Relaxed surfaces of S4Ga3OMgCl (P-3m1)

Miller indices refer to the conventional cell with roughly a = 3.5 Å, c = 34.9 Å. A slab's termination, or an adsorbate's site, needn't be the most stable one. Unless it was free, the lattice is the bulk crystal's, which may come from another functional.

A (0001) slab (2 Cl, 6 Ga, 2 Mg, 2 O and 8 S atoms), relaxed in r2SCAN+rVV10:
20
Lattice="3.547 0 0 -1.7735 3.0718 0 0 0 46.1478" pbc="T T F"
Cl 0 2.048 7.116
Mg 0 0 8.498
O 1.773 1.024 9.489
Ga 1.773 1.024 11.274
S 0 2.048 12.323
S 1.773 1.024 15.521
Ga 0 0 16.664
S 0 2.048 18.214
Ga 0 2.048 20.399
S 1.773 1.024 21.461
S 0 2.048 24.687
Ga 1.773 1.024 25.749
S 1.773 1.024 27.934
Ga 0 0 29.483
S 0 2.048 30.627
S 1.773 1.024 33.825
Ga 0 2.048 34.874
O 0 2.048 36.659
Mg 0 0 37.65
Cl 1.773 1.024 39.032

A (0001) slab (2 Cl, 6 Ga, 2 Mg, 2 O and 8 S atoms), relaxed in r2SCAN+rVV10:
20
Lattice="3.547 0 0 -1.7735 3.0718 0 0 0 46.0443" pbc="T T F"
S 0 2.048 7.134
Ga 1.773 1.024 8.196
S 1.773 1.024 10.382
Ga 0 0 11.932
S 0 2.048 13.076
S 1.773 1.024 16.268
Ga 0 2.048 17.318
O 0 2.048 19.102
Mg 0 0 20.091
Cl 1.773 1.024 21.472
Cl 0 2.048 24.572
Mg 0 0 25.953
O 1.773 1.024 26.942
Ga 1.773 1.024 28.727
S 0 2.048 29.776
S 1.773 1.024 32.968
Ga 0 0 34.112
S 0 2.048 35.662
Ga 0 2.048 37.848
S 1.773 1.024 38.911

A (0001) slab (4 Cl, 12 Ga, 4 Mg, 4 O and 16 S atoms), relaxed in r2SCAN+rVV10 with the first 20 atoms held:
40
Lattice="3.547 0 0 -1.7735 3.0718 0 0 0 81.082" pbc="T T F"
S 0 2.048 24.679
Ga 1.773 1.024 25.742
S 1.773 1.024 27.929
Ga 0 0 29.48
S 0 2.048 30.625
S 1.773 1.024 33.786
Ga 0 2.048 34.836
O 0 2.048 36.625
Mg 0 0 37.611
Cl 1.773 1.024 38.988
Cl 0 2.048 42.094
Mg 0 0 43.471
O 1.773 1.024 44.457
Ga 1.773 1.024 46.246
S 0 2.048 47.296
S 1.773 1.024 50.457
Ga 0 0 51.602
S 0 2.048 53.153
Ga 0 2.048 55.34
S 1.773 1.024 56.403
Cl 0 2.048 7.116
Mg 0 0 8.498
O 1.773 1.024 9.489
Ga 1.773 1.024 11.274
S 0 2.048 12.323
S 1.773 1.024 15.521
Ga 0 0 16.664
S 0 2.048 18.214
Ga 0 2.048 20.399
S 1.773 1.024 21.461
S 0 2.048 59.621
Ga 1.773 1.024 60.683
S 1.773 1.024 62.868
Ga 0 0 64.418
S 0 2.048 65.561
S 1.773 1.024 68.759
Ga 0 2.048 69.808
O 0 2.048 71.593
Mg 0 0 72.584
Cl 1.773 1.024 73.966
